Relaxed crystal structures

CoRuGa2 (Fm-3m), relaxed in r2SCAN:
{"group": "Fm-3m", "cell": {"a": 5.877}, "sites": [["Co", "4a", 0, 0, 0], ["Ru", "4b", 0.5, 0.5, 0.5], ["Ga", "8c", 0.25, 0.25, 0.25]]}

CoRuSi2 (P21), relaxed in r2SCAN:
{"group": "P2_1", "cell": {"a": 4.581, "b": 4.585, "c": 4.576, "beta": 89.64}, "sites": [["Co", "2a", 0.1346, 0.138, 0.8885], ["Ru", "2a", 0.6435, 0.3641, 0.622], ["Si", "2a", 0.8467, 0.8444, 0.5914], ["Si", "2a", 0.328, 0.6604, 0.9051]]}

CoRuAlSi (F-43m), relaxed in r2SCAN:
{"group": "F-43m", "cell": {"a": 5.733}, "sites": [["Co", "4a", 0, 0, 0], ["Ru", "4b", 0.5, 0.5, 0.5], ["Al", "4c", 0.25, 0.25, 0.25], ["Si", "4d", 0.75, 0.75, 0.75]]}

CoRuAlSi (P4/nmm), relaxed in r2SCAN:
{"group": "P4/nmm", "origin": 1, "cell": {"a": 4.091, "c": 5.634}, "sites": [["Co", "2a", 0, 0, 0], ["Ru", "2b", 0, 0, 0.5], ["Al", "2c", 0, 0.5, 0.2367], ["Si", "2c", 0, 0.5, 0.7539]]}

CoRuP2 (Pmn21), relaxed in r2SCAN:
{"group": "Pmn2_1", "cell": {"a": 3.338, "b": 5.21, "c": 5.762}, "sites": [["Co", "2a", 0, 0.7433, 0.2], ["Ru", "2a", 0, 0.2457, 0.2938], ["P", "2a", 0, 0.9397, 0.5721], ["P", "2a", 0, 0.4351, 0.9123]]}

CoRuAs2 (Pmn21), relaxed in r2SCAN:
{"group": "Pmn2_1", "cell": {"a": 3.517, "b": 5.4, "c": 6.05}, "sites": [["Co", "2a", 0, 0.7446, 0.2], ["Ru", "2a", 0, 0.2474, 0.2969], ["As", "2a", 0, 0.9549, 0.5873], ["As", "2a", 0, 0.4408, 0.9145]]}

Co3Ru (P63/mmc), relaxed in r2SCAN:
{"group": "P6_3/mmc", "cell": {"a": 5.089, "c": 4.15}, "sites": [["Co", "6h", 0.8371, 0.6742, 0.25], ["Ru", "2c", "1/3", "2/3", 0.25]]}

CoRuAlSi (Pmma), relaxed in r2SCAN:
{"group": "Pmma", "cell": {"a": 4.063, "b": 2.877, "c": 8.108}, "sites": [["Al", "2e", 0.25, 0, 0.1171], ["Co", "2f", 0.25, 0.5, 0.8694], ["Ru", "2f", 0.25, 0.5, 0.3789], ["Si", "2e", 0.25, 0, 0.6362]]}

CoRuAlSi (P4mm), relaxed in r2SCAN:
{"group": "P4mm", "cell": {"a": 2.894, "c": 5.666}, "sites": [["Co", "1a", 0, 0, 0], ["Al", "1b", 0.5, 0.5, 0.2522], ["Ru", "1a", 0, 0, 0.5279], ["Si", "1b", 0.5, 0.5, 0.7696]]}

CoRuAlSi (P21), relaxed in r2SCAN:
{"group": "P2_1", "cell": {"a": 4.591, "b": 4.651, "c": 4.646, "beta": 91.92}, "sites": [["Co", "2a", 0.1375, 0.138, 0.8853], ["Ru", "2a", 0.6521, 0.3632, 0.6098], ["Si", "2a", 0.8424, 0.8451, 0.5965], ["Al", "2a", 0.3352, 0.6499, 0.908]]}

CoRuAlSi (Pmmm), relaxed in r2SCAN:
{"group": "Pmmm", "cell": {"a": 4.047, "b": 2.886, "c": 12.205}, "sites": [["Al", "1a", 0, 0, 0], ["Co", "1f", 0.5, 0.5, 0], ["Al", "2s", 0.5, 0, 0.1593], ["Co", "2r", 0, 0.5, 0.1685], ["Si", "2q", 0, 0, 0.3237], ["Ru", "2t", 0.5, 0.5, 0.333], ["Si", "1d", 0.5, 0, 0.5], ["Ru", "1g", 0, 0.5, 0.5]]}
